Relaxed structures from a DFT study of these cases:
- MoCl5 adsorbed on a full inhibitor layer of (dimethylamino)trimethylsilane (bound by SiMe3(NMe2) + H* → SiC3H9* + C2H7N; 2.5 per nm²) on amorphous Si2N2O with 1.7 NH2, 3.4 OH and 3.4 NH per nm²
- the reaction N-H* + MoCl5 → N-MoCl4* + HCl at a full inhibitor layer of (dimethylamino)trimethylsilane (bound by SiMe3(NMe2) + H* → SiC3H9* + C2H7N; 2.5 per nm²) on amorphous Si2N2O with 1.7 NH2, 3.4 OH and 3.4 NH per nm²
- the reaction O-[C3H9Si]* + MoCl5 → O-MoCl4* + [C3H9Si]Cl at a full inhibitor layer of (dimethylamino)trimethylsilane (bound by SiMe3(NMe2) + H* → SiC3H9* + C2H7N; 2.5 per nm²) on amorphous Si2N2O with 1.7 NH2, 3.4 OH and 3.4 NH per nm²
- the reaction O-H* + MoCl5 → O-MoCl4* + HCl at a full inhibitor layer of (dimethylamino)trimethylsilane (bound by SiMe3(NMe2) + H* → SiC3H9* + C2H7N; 2.5 per nm²) on amorphous Si2N2O with 1.7 NH2, 3.4 OH and 3.4 NH per nm²
- MoCl5 adsorbed on a full inhibitor layer of (dimethylamino)trimethylsilane (bound by SiMe3(NMe2) + H* → SiC3H9* + C2H7N; 2.5 per nm²), less one molecule per cell, on amorphous Si2N2O with 1.7 NH2, 3.4 OH and 3.4 NH per nm²
- the reaction O-H* + MoCl5 → O-MoCl4* + HCl at a full inhibitor layer of (dimethylamino)trimethylsilane (bound by SiMe3(NMe2) + H* → SiC3H9* + C2H7N; 2.5 per nm²), less one molecule per cell, on amorphous Si2N2O with 1.7 NH2, 3.4 OH and 3.4 NH per nm²
- the reaction N-H* + MoCl5 → N-MoCl4* + HCl at a full inhibitor layer of (dimethylamino)trimethylsilane (bound by SiMe3(NMe2) + H* → SiC3H9* + C2H7N; 2.5 per nm²), less one molecule per cell, on amorphous Si2N2O with 1.7 NH2, 3.4 OH and 3.4 NH per nm²
- the reaction O-[C3H9Si]* + MoCl5 → O-MoCl4* + [C3H9Si]Cl at a full inhibitor layer of (dimethylamino)trimethylsilane (bound by SiMe3(NMe2) + H* → SiC3H9* + C2H7N; 2.5 per nm²), less one molecule per cell, on amorphous Si2N2O with 1.7 NH2, 3.4 OH and 3.4 NH per nm²

They can include metastable forms and reference structures, such as a clean host or a free molecule. Learned potentials proposed many of the starting structures, and made any amorphous part.

A slab (C9H48N38O18Si38), relaxed in r2SCAN+rVV10 with the first 43 atoms held:
151
Lattice="10.922 0 0 0.0679 10.7905 0 0 0 27.5" pbc="T T F"
H 0.708 9.594 6
H 10.115 7.177 6.79
N 0.896 10.101 6.853
H 7.609 5.787 6.981
H 4.85 7.588 7.139
H 3.106 3.447 7.18
H 0.412 4.178 7.151
H 6.426 8.573 7.28
H 3.903 5.499 7.486
H 7.761 3.693 7.649
O 9.733 1.228 7.785
H 4.053 0.94 7.923
N 7.094 8.241 7.956
Si 10.594 10.637 7.956
N 2.712 3.195 8.079
Si 4.576 6.609 8.206
Si 7.427 6.565 8.23
Si 10.137 7.73 8.165
N 9.49 9.339 8.226
N 7.232 0.273 8.261
Si 1.631 9.395 8.302
H 3.095 9.39 8.338
N 7.762 3.069 8.437
Si 1.142 3.917 8.402
H 6.286 0.528 8.525
Si 8.35 1.501 8.583
N 0.922 7.84 8.628
Si 3.59 1.934 8.909
Si 7.85 9.495 8.861
N 6.018 6.035 9.082
N 8.939 6.819 9.06
N 0.775 10.541 9.269
N 3.588 7.161 9.469
O 0.424 2.97 9.571
N 1.164 5.246 9.554
Si 1.85 6.815 9.665
O 4.874 2.335 9.835
O 2.588 1.441 10.069
Si 8.107 3.356 10.133
N 8.503 1.684 10.305
N 9.365 4.446 10.44
Si 9.002 6.091 10.548
Si 0.161 4.258 10.594
Si 1.449 0.449 10.611
N 7.657 9.652 10.613
Si 6.162 5.466 10.73
N 6.687 3.829 10.951
Si 3.834 7.174 11.177
Si 7.766 0.533 11.252
Si 5.563 2.573 11.298
O 10.34 6.62 11.278
N 2.1 7.262 11.343
O 2.444 10.038 11.257
N 7.526 6.308 11.387
O 4.793 5.89 11.496
N 0.433 1.038 11.915
N 6.274 1.11 11.965
O 4.409 8.381 12.095
Si 1.8 8.79 12.054
N 0.131 9.121 12.115
O 4.618 3.397 12.318
N 0.43 4.022 12.326
Si 7.963 9.197 12.326
N 8.788 10.723 12.539
Si 10.426 7.637 12.55
Si 10.452 10.626 12.723
Si 0.853 2.425 12.879
Si 8.013 6.399 13.028
N 8.831 7.903 12.98
N 2.482 2.253 13.282
Si 5.957 0.165 13.448
N 6.652 9.304 13.441
Si 3.702 3.385 13.632
Si 4.003 8.972 13.608
Si 10.768 5.072 13.714
N 0.379 6.739 13.69
N 2.325 8.687 13.689
N 4.346 10.665 13.692
N 9.013 5.155 13.754
O 3.221 4.803 14.238
Si 3.286 1.112 14.322
O 0.044 2.162 14.304
N 6.866 6.4 14.266
O 10.64 10.518 14.375
O 6.614 0.997 14.699
Si 1.379 7.694 14.738
Si 6.417 8.03 14.699
N 4.382 2.38 14.848
O 6.823 3.667 14.796
N 4.746 8.163 14.895
Si 7.732 5.004 14.957
Si 0.403 0.881 15.248
N 0.632 4.578 15.166
H 4.177 7.434 15.321
N 2.075 0.539 15.35
Si 6.003 2.372 15.354
H 10.8 9.142 15.439
Si 2.237 5.047 15.543
H 0.27 3.759 15.628
N 2.349 6.734 15.771
O 0.501 8.52 15.851
H 2.335 10.484 15.873
O 7.221 8.322 16.072
H 7.914 0.311 16.417
N 8.326 5.041 16.541
H 2.137 7.008 16.724
O 10.779 1.029 16.752
H 8.903 5.821 16.822
O 2.698 4.328 16.929
N 6.126 2.421 17.062
H 4.981 10.237 17.095
H 4.908 6.49 17.189
H 7.719 4.748 17.294
H 9.234 10.221 17.27
C 8.208 10.575 17.343
H 7.05 2.257 17.44
Si 7.121 9.098 17.516
H 5.471 1.83 17.558
H 2.833 1.565 17.775
H 5.635 4.987 17.784
C 5.358 9.591 17.894
C 4.922 5.781 18.018
H 4.679 8.739 17.967
H 2.555 10.646 18.083
H 8.09 0.482 18.18
H 0.412 3.639 18.242
Si 0.418 1.17 18.313
Si 3.276 4.989 18.342
C 2.257 0.878 18.395
H 2.149 7.247 18.644
H 8.901 7.805 18.606
H 9.764 3.017 18.737
H 7.349 6.989 18.835
C 7.838 7.963 18.815
H 5.304 10.147 18.835
C 10.842 2.881 18.857
H 1.011 5.913 18.87
H 5.269 6.309 18.91
C 2.045 6.231 19.034
H 10.838 9.665 19.069
H 4.212 2.9 19.301
H 2.589 0.972 19.432
C 10.683 10.676 19.457
C 3.53 3.681 19.637
H 9.554 0.008 19.663
H 7.764 8.402 19.814
H 0.168 3.076 19.903
H 2.599 3.214 19.957
H 2.191 6.306 20.116
H 0.299 10.744 20.409
H 3.979 4.162 20.51

A slab (C9Cl4H47MoN38O18Si38, net moment 1 μB), relaxed in r2SCAN+rVV10 with the first 43 atoms held:
155
Lattice="10.922 0 0 0.0679 10.7905 0 0 0 30" pbc="T T F"
H 0.708 9.594 6
H 10.115 7.177 6.79
N 0.896 10.101 6.853
H 7.609 5.787 6.981
H 4.85 7.588 7.139
H 3.106 3.447 7.18
H 0.412 4.178 7.151
H 6.426 8.573 7.281
H 3.903 5.499 7.486
H 7.761 3.693 7.649
O 9.733 1.228 7.785
H 4.053 0.94 7.923
N 7.094 8.241 7.956
Si 10.594 10.637 7.956
N 2.712 3.195 8.079
Si 4.576 6.609 8.206
Si 7.427 6.565 8.23
Si 10.137 7.73 8.165
N 9.49 9.339 8.226
N 7.232 0.273 8.261
Si 1.631 9.395 8.302
H 3.095 9.39 8.338
N 7.762 3.069 8.437
Si 1.142 3.917 8.402
H 6.286 0.528 8.525
Si 8.35 1.501 8.583
N 0.922 7.84 8.628
Si 3.59 1.934 8.909
Si 7.85 9.495 8.861
N 6.018 6.035 9.082
N 8.939 6.819 9.06
N 0.775 10.541 9.269
N 3.588 7.161 9.469
O 0.424 2.97 9.571
N 1.164 5.246 9.554
Si 1.85 6.815 9.665
O 4.874 2.335 9.835
O 2.588 1.441 10.069
Si 8.107 3.356 10.133
N 8.503 1.684 10.305
N 9.365 4.446 10.44
Si 9.002 6.091 10.548
Si 0.161 4.258 10.594
Si 1.45 0.451 10.609
N 7.654 9.655 10.614
Si 6.158 5.464 10.726
N 6.68 3.828 10.954
Si 3.835 7.178 11.171
O 2.449 10.038 11.24
Si 7.764 0.536 11.257
Si 5.547 2.581 11.321
O 10.347 6.617 11.264
N 2.101 7.264 11.34
N 7.521 6.315 11.364
O 4.788 5.889 11.495
N 0.455 1.044 11.926
N 6.275 1.114 11.989
Si 1.798 8.796 12.039
O 4.411 8.394 12.073
N 0.128 9.125 12.101
N 0.46 4.01 12.324
Si 7.968 9.19 12.322
O 4.636 3.407 12.392
Si 10.429 7.636 12.534
N 8.791 10.721 12.539
Si 10.458 10.632 12.718
Si 0.893 2.419 12.904
Si 8.016 6.383 12.997
N 8.834 7.889 12.968
N 2.521 2.24 13.338
N 6.66 9.28 13.442
Si 5.976 0.141 13.463
Si 4 8.959 13.594
Si 3.731 3.37 13.729
N 9.017 5.123 13.68
Si 10.773 5.068 13.683
N 0.388 6.733 13.662
N 2.32 8.703 13.67
N 4.368 10.645 13.719
N 6.856 6.352 14.216
O 0.088 2.162 14.333
Si 3.317 1.085 14.37
O 10.652 10.532 14.363
O 3.225 4.716 14.469
O 6.659 0.948 14.731
Si 1.372 7.702 14.707
Si 6.399 7.97 14.672
O 6.86 3.646 14.836
N 4.731 8.097 14.844
N 4.442 2.338 14.911
Si 7.767 5.001 14.922
N 0.57 4.609 15.175
Si 0.427 0.867 15.269
H 4.165 7.362 15.265
N 2.098 0.513 15.383
Si 6.076 2.333 15.368
H 10.785 9.169 15.361
H 0.201 3.788 15.632
Si 2.145 5.075 15.679
N 2.333 6.766 15.753
O 0.459 8.527 15.786
H 2.36 10.482 15.942
O 7.165 8.198 16.071
H 8.21 0.078 16.319
N 8.525 5.161 16.425
H 9.418 5.633 16.368
H 2.299 7.15 16.687
O 10.796 0.972 16.769
H 5.054 10.421 16.761
N 6.369 2.161 17.103
H 9.298 9.708 17.129
O 2.326 4.532 17.213
H 8.002 5.528 17.205
C 8.392 10.306 17.247
H 6.672 1.212 17.326
Cl 5.499 4.96 17.355
H 0.063 6.805 17.436
Si 7.035 9.073 17.457
H 4.592 8.948 17.599
C 5.309 9.773 17.604
H 2.53 2.076 17.945
H 2.871 0.347 17.995
H 8.49 0.204 18.071
H 0.64 9.055 18.117
H 10.326 5.323 18.163
Si 0.444 0.734 18.324
C 0.137 6.122 18.283
C 2.258 1.137 18.43
H 3.18 7.491 18.374
H 5.174 10.335 18.53
Si 1.807 5.354 18.593
Mo 6.308 3.229 18.682
H 8.357 7.476 18.796
C 7.374 7.944 18.897
C 0.345 9.757 18.898
H 10.343 2.868 18.997
H 6.621 7.154 18.964
C 3.018 6.689 19.097
H 10.783 6.681 19.184
H 10.26 9.495 19.223
H 3.994 6.272 19.346
C 10.35 1.854 19.395
H 2.538 1.2 19.486
H 9.318 1.51 19.453
Cl 8.011 4.375 19.569
H 1.019 9.616 19.749
H 7.363 8.494 19.842
Cl 6.774 1.311 19.913
H 1.696 3.213 19.926
Cl 4.408 3.349 19.876
H 2.614 7.159 19.999
C 1.536 4.273 20.095
H 10.738 1.894 20.415
H 0.506 4.4 20.437
H 2.194 4.587 20.906

A slab (C9H48N38O18Si38), relaxed in r2SCAN+rVV10 with the first 43 atoms held:
151
Lattice="10.922 0 0 0.0679 10.7905 0 0 0 27.5" pbc="T T F"
H 0.708 9.594 6
H 10.115 7.177 6.79
N 0.896 10.101 6.853
H 7.609 5.787 6.981
H 4.85 7.588 7.139
H 3.106 3.447 7.18
H 0.412 4.178 7.151
H 6.426 8.573 7.28
H 3.903 5.499 7.486
H 7.761 3.693 7.649
O 9.733 1.228 7.785
H 4.053 0.94 7.923
N 7.094 8.241 7.956
Si 10.594 10.637 7.956
N 2.712 3.195 8.079
Si 4.576 6.609 8.206
Si 7.427 6.565 8.23
Si 10.137 7.73 8.165
N 9.49 9.339 8.226
N 7.232 0.273 8.261
Si 1.631 9.395 8.302
H 3.095 9.39 8.338
N 7.762 3.069 8.437
Si 1.142 3.917 8.402
H 6.286 0.528 8.525
Si 8.35 1.501 8.583
N 0.922 7.84 8.628
Si 3.59 1.934 8.909
Si 7.85 9.495 8.861
N 6.018 6.035 9.082
N 8.939 6.819 9.06
N 0.775 10.541 9.269
N 3.588 7.161 9.469
O 0.424 2.97 9.571
N 1.164 5.246 9.554
Si 1.85 6.815 9.665
O 4.874 2.335 9.835
O 2.588 1.441 10.069
Si 8.107 3.356 10.133
N 8.503 1.684 10.305
N 9.365 4.446 10.44
Si 9.002 6.091 10.548
Si 0.161 4.258 10.594
Si 1.449 0.449 10.612
N 7.657 9.651 10.615
Si 6.161 5.465 10.73
N 6.687 3.829 10.951
Si 3.834 7.177 11.177
Si 7.768 0.533 11.253
Si 5.563 2.572 11.298
O 10.34 6.621 11.278
N 2.099 7.263 11.342
O 2.444 10.038 11.256
N 7.525 6.307 11.386
O 4.793 5.892 11.495
N 0.436 1.041 11.916
N 6.272 1.107 11.963
O 4.406 8.387 12.093
Si 1.798 8.791 12.054
N 0.13 9.125 12.115
O 4.621 3.395 12.321
N 0.435 4.022 12.324
Si 7.963 9.198 12.329
Si 10.425 7.64 12.548
N 8.789 10.725 12.542
Si 10.453 10.63 12.728
Si 0.861 2.426 12.879
Si 8.014 6.4 13.026
N 8.831 7.903 12.98
N 2.487 2.253 13.294
Si 5.952 0.162 13.445
N 6.651 9.302 13.446
Si 3.711 3.382 13.641
Si 3.996 8.97 13.608
N 9.015 5.148 13.741
Si 10.771 5.075 13.707
N 0.377 6.743 13.689
N 2.319 8.689 13.69
N 4.342 10.663 13.698
O 3.226 4.804 14.24
Si 3.29 1.113 14.336
O 0.048 2.166 14.303
N 6.876 6.404 14.271
O 10.642 10.526 14.38
O 6.617 0.999 14.687
Si 1.375 7.698 14.741
Si 6.409 8.025 14.705
O 6.796 3.704 14.81
N 4.397 2.375 14.853
N 4.737 8.146 14.882
Si 7.749 5.013 14.957
N 0.62 4.583 15.167
Si 0.404 0.89 15.256
H 4.172 7.427 15.327
N 2.077 0.549 15.368
Si 6.024 2.373 15.358
Si 2.229 5.048 15.537
H 10.794 9.145 15.452
H 0.292 3.725 15.582
N 2.335 6.733 15.779
O 0.495 8.519 15.856
H 2.341 10.512 15.919
O 7.169 8.302 16.106
H 8.088 0.217 16.238
N 8.399 5.056 16.526
H 5.427 5.123 16.691
H 9.18 5.686 16.654
H 2.091 6.988 16.729
O 10.771 1.068 16.753
H 4.982 10.472 16.827
O 2.691 4.321 16.914
N 6.226 2.419 17.053
C 8.276 10.558 17.223
H 7.164 2.664 17.347
H 7.765 5.125 17.309
H 9.263 10.098 17.254
H 5.082 6.71 17.392
Si 7.038 9.221 17.463
H 5.925 1.608 17.574
C 5.136 5.642 17.606
H 4.572 9.035 17.745
C 5.291 9.855 17.675
H 2.83 1.44 17.808
H 8.192 0.561 17.968
H 0.577 3.702 18.192
Si 3.522 4.935 18.218
H 2.424 10.566 18.183
Si 0.385 1.241 18.319
H 5.922 5.482 18.347
C 2.196 0.825 18.447
H 9.865 3.214 18.639
H 2.604 7.261 18.612
H 5.194 10.45 18.589
C 10.925 2.998 18.799
H 8.45 7.667 18.764
C 7.502 8.18 18.942
H 4.391 2.776 19.064
H 1.446 6.016 19.105
C 2.509 6.271 19.066
H 10.606 9.814 19.146
H 6.748 7.431 19.186
C 10.476 0.056 19.499
H 2.525 0.943 19.482
C 3.814 3.603 19.475
H 9.431 0.278 19.708
H 7.636 8.817 19.822
H 0.232 3.186 19.851
H 2.878 3.215 19.877
H 2.852 6.374 20.1
H 4.382 4.033 20.305
H 0.1 0.109 20.446

A slab (C6Cl4H39MoN38O18Si37, net moment 1 μB), relaxed in r2SCAN+rVV10 with the first 43 atoms held:
143
Lattice="10.922 0 0 0.0679 10.7905 0 0 0 30" pbc="T T F"
H 0.708 9.594 6
H 10.115 7.177 6.79
N 0.896 10.101 6.853
H 7.609 5.787 6.981
H 4.85 7.588 7.139
H 3.106 3.447 7.18
H 0.412 4.178 7.151
H 6.426 8.573 7.281
H 3.903 5.499 7.486
H 7.761 3.693 7.649
O 9.733 1.228 7.785
H 4.053 0.94 7.923
N 7.094 8.241 7.956
Si 10.594 10.637 7.956
N 2.712 3.195 8.079
Si 4.576 6.609 8.206
Si 7.427 6.565 8.23
Si 10.137 7.73 8.165
N 9.49 9.339 8.226
N 7.232 0.273 8.261
Si 1.631 9.395 8.302
H 3.095 9.39 8.338
N 7.762 3.069 8.437
Si 1.142 3.917 8.402
H 6.286 0.528 8.525
Si 8.35 1.501 8.583
N 0.922 7.84 8.628
Si 3.59 1.934 8.909
Si 7.85 9.495 8.861
N 6.018 6.035 9.082
N 8.939 6.819 9.06
N 0.775 10.541 9.269
N 3.588 7.161 9.469
O 0.424 2.97 9.571
N 1.164 5.246 9.554
Si 1.85 6.815 9.665
O 4.874 2.335 9.835
O 2.588 1.441 10.069
Si 8.107 3.356 10.133
N 8.503 1.684 10.305
N 9.365 4.446 10.44
Si 9.002 6.091 10.548
Si 0.161 4.258 10.594
Si 1.451 0.452 10.606
N 7.647 9.661 10.62
Si 6.166 5.472 10.734
N 6.686 3.832 10.953
Si 3.842 7.188 11.174
O 2.455 10.047 11.249
Si 7.763 0.542 11.261
Si 5.562 2.573 11.297
O 10.349 6.602 11.275
N 2.108 7.26 11.343
N 7.526 6.318 11.395
O 4.802 5.907 11.506
N 0.435 1.046 11.899
N 6.276 1.122 11.994
Si 1.806 8.795 12.034
N 0.136 9.115 12.049
O 4.409 8.413 12.078
O 4.577 3.392 12.282
N 0.424 4.009 12.328
Si 7.963 9.214 12.337
Si 10.437 7.643 12.525
N 8.799 10.734 12.538
Si 10.465 10.615 12.68
Si 0.838 2.41 12.9
Si 8.018 6.431 13.037
N 8.849 7.922 12.967
N 2.462 2.238 13.333
Si 5.961 0.183 13.49
N 6.668 9.327 13.476
Si 3.706 3.359 13.619
Si 4 8.985 13.6
Si 10.741 5.076 13.68
N 8.999 5.158 13.725
N 0.382 6.74 13.677
N 2.32 8.701 13.674
N 4.342 10.677 13.74
O 3.237 4.798 14.216
O 0.014 2.124 14.32
N 6.925 6.467 14.325
O 10.723 10.458 14.303
Si 3.279 1.12 14.396
O 6.634 0.999 14.745
O 6.735 3.726 14.681
Si 1.382 7.706 14.718
Si 6.418 8.079 14.755
N 4.402 2.394 14.85
Si 7.715 5.003 14.942
N 4.737 8.136 14.851
N 0.615 4.558 15.124
Si 0.367 0.826 15.255
Si 6.043 2.399 15.344
H 4.182 7.414 15.298
Si 2.198 5.068 15.44
N 2.062 0.617 15.472
H 10.784 9.104 15.451
H 0.278 3.716 15.564
N 2.342 6.719 15.757
O 0.516 8.506 15.845
H 2.355 10.669 16.128
O 7.093 8.451 16.189
N 8.207 4.952 16.54
O 10.584 0.825 16.696
H 2.175 7.01 16.715
O 2.653 4.293 16.886
H 8.898 5.565 16.937
N 6.361 2.453 17.014
H 8.008 4.132 17.097
H 4.186 8.985 17.369
H 6.461 1.586 17.516
H 9.346 9.115 17.489
H 5.857 3.124 17.58
H 4.458 7.249 17.588
Si 6.59 8.517 17.77
H 7.648 10.762 17.807
C 4.757 8.241 17.927
H 2.07 9.808 18.121
Si 10.757 0.181 18.227
H 2.293 0.755 18.332
H 10.765 8.499 18.308
C 10.02 9.295 18.327
H 5.9 0.006 18.406
Cl 0.092 4.553 18.421
C 6.91 10.241 18.419
H 7.027 6.225 18.549
Mo 2.4 4.592 18.641
C 1.715 10.716 18.617
H 8.509 7.176 18.672
C 7.428 7.208 18.796
H 8.939 1.637 19.037
H 4.49 8.319 18.985
Cl 4.676 4.75 19.117
H 9.446 9.206 19.249
C 9.922 1.342 19.414
H 7.269 10.24 19.45
Cl 2.148 6.68 19.463
H 10.494 2.25 19.595
H 1.838 10.552 19.692
H 7.217 7.398 19.853
Cl 2.285 2.904 20.12
H 9.773 0.839 20.374

A slab (C6Cl5H40MoN38O18Si37, net moment 1 μB), relaxed in r2SCAN+rVV10 with the first 43 atoms held:
145
Lattice="10.922 0 0 0.0679 10.7905 0 0 0 30" pbc="T T F"
H 0.708 9.594 6
H 10.115 7.177 6.79
N 0.896 10.101 6.853
H 7.609 5.787 6.981
H 4.85 7.588 7.139
H 3.106 3.447 7.18
H 0.412 4.178 7.151
H 6.426 8.573 7.281
H 3.903 5.499 7.486
H 7.761 3.693 7.649
O 9.733 1.228 7.785
H 4.053 0.94 7.923
N 7.094 8.241 7.956
Si 10.594 10.637 7.956
N 2.712 3.195 8.079
Si 4.576 6.609 8.206
Si 7.427 6.565 8.23
Si 10.137 7.73 8.165
N 9.49 9.339 8.226
N 7.232 0.273 8.261
Si 1.631 9.395 8.302
H 3.095 9.39 8.338
N 7.762 3.069 8.437
Si 1.142 3.917 8.402
H 6.286 0.528 8.525
Si 8.35 1.501 8.583
N 0.922 7.84 8.628
Si 3.59 1.934 8.909
Si 7.85 9.495 8.861
N 6.018 6.035 9.082
N 8.939 6.819 9.06
N 0.775 10.541 9.269
N 3.588 7.161 9.469
O 0.424 2.97 9.571
N 1.164 5.246 9.554
Si 1.85 6.815 9.665
O 4.874 2.335 9.835
O 2.588 1.441 10.069
Si 8.107 3.356 10.133
N 8.503 1.684 10.305
N 9.365 4.446 10.44
Si 9.002 6.091 10.548
Si 0.161 4.258 10.594
Si 1.454 0.446 10.616
N 7.658 9.657 10.612
Si 6.163 5.465 10.734
N 6.685 3.827 10.951
Si 3.829 7.176 11.186
Si 7.758 0.545 11.263
Si 5.557 2.572 11.298
O 10.336 6.62 11.281
N 2.097 7.26 11.342
O 2.443 10.032 11.257
N 7.527 6.309 11.383
O 4.795 5.894 11.494
N 0.433 1.044 11.899
N 6.264 1.109 11.974
O 4.385 8.38 12.121
Si 1.798 8.785 12.063
N 0.127 9.117 12.093
O 4.589 3.385 12.293
N 0.428 4.025 12.319
Si 7.955 9.197 12.334
N 8.796 10.715 12.527
Si 10.424 7.638 12.555
Si 10.469 10.624 12.709
Si 0.849 2.429 12.877
Si 8.01 6.397 13.029
N 8.824 7.904 12.978
N 2.467 2.236 13.318
N 6.629 9.309 13.417
Si 5.923 0.164 13.463
Si 3.701 3.37 13.627
Si 3.974 8.974 13.641
Si 10.763 5.074 13.718
N 0.376 6.743 13.695
N 2.3 8.692 13.707
N 4.312 10.668 13.734
N 9.005 5.16 13.764
O 3.216 4.813 14.161
N 6.842 6.394 14.244
O 10.92 2.168 14.271
O 10.683 10.509 14.345
Si 3.262 1.123 14.397
O 6.616 0.959 14.717
O 6.837 3.642 14.749
Si 6.412 8.024 14.679
N 4.407 2.376 14.84
Si 1.37 7.688 14.769
N 4.75 8.171 14.911
Si 7.704 5.001 14.952
N 0.639 4.578 15.149
Si 0.349 0.912 15.252
Si 6.029 2.359 15.359
H 4.196 7.454 15.378
N 2.032 0.644 15.475
Si 2.26 5.035 15.493
H 10.795 9.136 15.452
H 0.305 3.748 15.612
N 2.359 6.716 15.771
O 0.479 8.505 15.873
O 7.309 8.296 16.01
H 2.306 10.725 16.17
H 7.248 9.166 16.419
N 8.201 5.077 16.569
O 10.567 1.094 16.669
H 2.271 6.992 16.743
O 2.801 4.205 16.752
H 8.692 5.911 16.863
N 6.224 2.439 17.05
H 7.777 0.099 17.138
H 7.517 4.808 17.264
H 8.921 9.472 17.305
H 7.173 2.476 17.399
H 5.698 1.797 17.628
Cl 4.487 10.131 17.681
C 8.552 10.376 17.795
Si 9.968 0.636 18.144
H 1.877 1.948 18.349
H 9.167 2.967 18.397
Si 2.766 4.222 18.405
H 0.611 9.506 18.405
H 0.345 4.643 18.5
H 4.536 5.952 18.502
H 1.202 6.176 18.599
H 3.593 1.933 18.749
H 5.179 4.32 18.74
H 8.035 10.083 18.71
C 2.65 2.449 18.935
C 1.223 5.135 18.928
C 4.354 4.992 18.992
C 0.348 10.361 19.032
C 9.568 2.201 19.069
H 1.196 0.095 19.302
H 10.46 2.62 19.538
Cl 2.983 8.074 19.58
H 8.833 2.016 19.856
Mo 4.647 9.653 19.889
H 2.411 2.341 19.996
H 1.109 5.141 20.015
H 10.835 9.968 19.956
Cl 6.006 0.694 20.134
H 4.359 5.165 20.07
Cl 6.21 8.162 20.377
Cl 3.387 10.534 21.533

A slab (C6Cl5H40MoN38O18Si37, net moment 1 μB), relaxed in r2SCAN+rVV10 with the first 43 atoms held:
145
Lattice="10.922 0 0 0.0679 10.7905 0 0 0 30" pbc="T T F"
H 0.708 9.594 6
H 10.115 7.177 6.79
N 0.896 10.101 6.853
H 7.609 5.787 6.981
H 4.85 7.588 7.139
H 3.106 3.447 7.18
H 0.412 4.178 7.151
H 6.426 8.573 7.281
H 3.903 5.499 7.486
H 7.761 3.693 7.649
O 9.733 1.228 7.785
H 4.053 0.94 7.923
N 7.094 8.241 7.956
Si 10.594 10.637 7.956
N 2.712 3.195 8.079
Si 4.576 6.609 8.206
Si 7.427 6.565 8.23
Si 10.137 7.73 8.165
N 9.49 9.339 8.226
N 7.232 0.273 8.261
Si 1.631 9.395 8.302
H 3.095 9.39 8.338
N 7.762 3.069 8.437
Si 1.142 3.917 8.402
H 6.286 0.528 8.525
Si 8.35 1.501 8.583
N 0.922 7.84 8.628
Si 3.59 1.934 8.909
Si 7.85 9.495 8.861
N 6.018 6.035 9.082
N 8.939 6.819 9.06
N 0.775 10.541 9.269
N 3.588 7.161 9.469
O 0.424 2.97 9.571
N 1.164 5.246 9.554
Si 1.85 6.815 9.665
O 4.874 2.335 9.835
O 2.588 1.441 10.069
Si 8.107 3.356 10.133
N 8.503 1.684 10.305
N 9.365 4.446 10.44
Si 9.002 6.091 10.548
Si 0.161 4.258 10.594
Si 1.454 0.447 10.615
N 7.658 9.659 10.612
Si 6.163 5.466 10.734
N 6.685 3.828 10.951
Si 3.829 7.177 11.185
Si 7.76 0.545 11.263
Si 5.558 2.572 11.298
O 10.336 6.616 11.284
N 2.097 7.259 11.343
O 2.443 10.033 11.258
N 7.527 6.307 11.385
O 4.796 5.897 11.496
N 0.432 1.044 11.897
N 6.265 1.112 11.975
O 4.383 8.384 12.119
Si 1.797 8.785 12.061
N 0.126 9.116 12.084
O 4.588 3.386 12.291
N 0.426 4.024 12.321
Si 7.956 9.201 12.331
N 8.796 10.718 12.531
Si 10.423 7.64 12.553
Si 10.468 10.622 12.704
Si 0.846 2.425 12.879
Si 8.012 6.399 13.029
N 8.824 7.907 12.977
N 2.465 2.233 13.318
N 6.627 9.313 13.412
Si 5.926 0.17 13.464
Si 3.697 3.371 13.622
Si 3.973 8.979 13.637
Si 10.762 5.076 13.717
N 0.373 6.746 13.696
N 2.298 8.695 13.706
N 4.314 10.671 13.736
N 9.004 5.161 13.769
O 3.214 4.815 14.157
O 10.922 2.16 14.275
N 6.851 6.404 14.252
O 10.701 10.498 14.336
Si 3.263 1.125 14.403
O 6.615 0.971 14.718
Si 6.418 8.036 14.676
N 4.403 2.384 14.839
O 6.838 3.651 14.778
Si 1.367 7.693 14.77
N 4.752 8.164 14.899
Si 7.707 5.011 14.962
N 0.637 4.578 15.149
Si 0.357 0.897 15.25
Si 6.02 2.364 15.366
H 4.196 7.461 15.384
N 2.039 0.652 15.489
Si 2.26 5.039 15.488
H 10.766 9.108 15.482
H 0.317 3.732 15.591
N 2.359 6.719 15.771
O 0.475 8.494 15.885
O 7.315 8.335 16.002
H 2.336 10.777 16.22
H 7.134 9.168 16.45
N 8.203 5.098 16.58
O 10.567 1.061 16.665
H 2.229 6.978 16.743
O 2.799 4.213 16.751
H 7.795 0.187 16.926
H 8.697 5.931 16.874
N 6.176 2.429 17.065
H 7.521 4.826 17.276
H 7.116 2.426 17.439
H 5.618 1.773 17.598
H 8.65 9.536 17.615
Cl 4.587 9.946 17.65
C 8.387 10.579 17.798
Si 9.886 0.72 18.13
H 1.662 1.966 18.32
H 9.205 3.098 18.252
Si 2.713 4.167 18.4
H 0.321 4.819 18.401
H 3.397 1.802 18.519
H 0.406 9.524 18.505
H 4.426 5.904 18.639
H 1.335 6.22 18.738
H 7.714 10.616 18.656
C 2.527 2.376 18.845
H 5.135 4.292 18.764
C 1.216 5.151 18.933
C 9.553 2.349 18.971
C 4.282 4.907 19.062
C 0.157 10.403 19.107
Cl 6.571 7.781 19.18
H 1.02 0.09 19.409
H 10.451 2.75 19.444
H 8.793 2.24 19.75
Mo 5.011 9.21 19.848
H 2.394 2.214 19.917
Cl 2.925 8.382 19.887
H 1.028 5.043 20.005
H 10.573 10.052 20.011
H 4.277 5.004 20.15
Cl 5.413 0.562 20.386
Cl 5.263 8.646 22.07
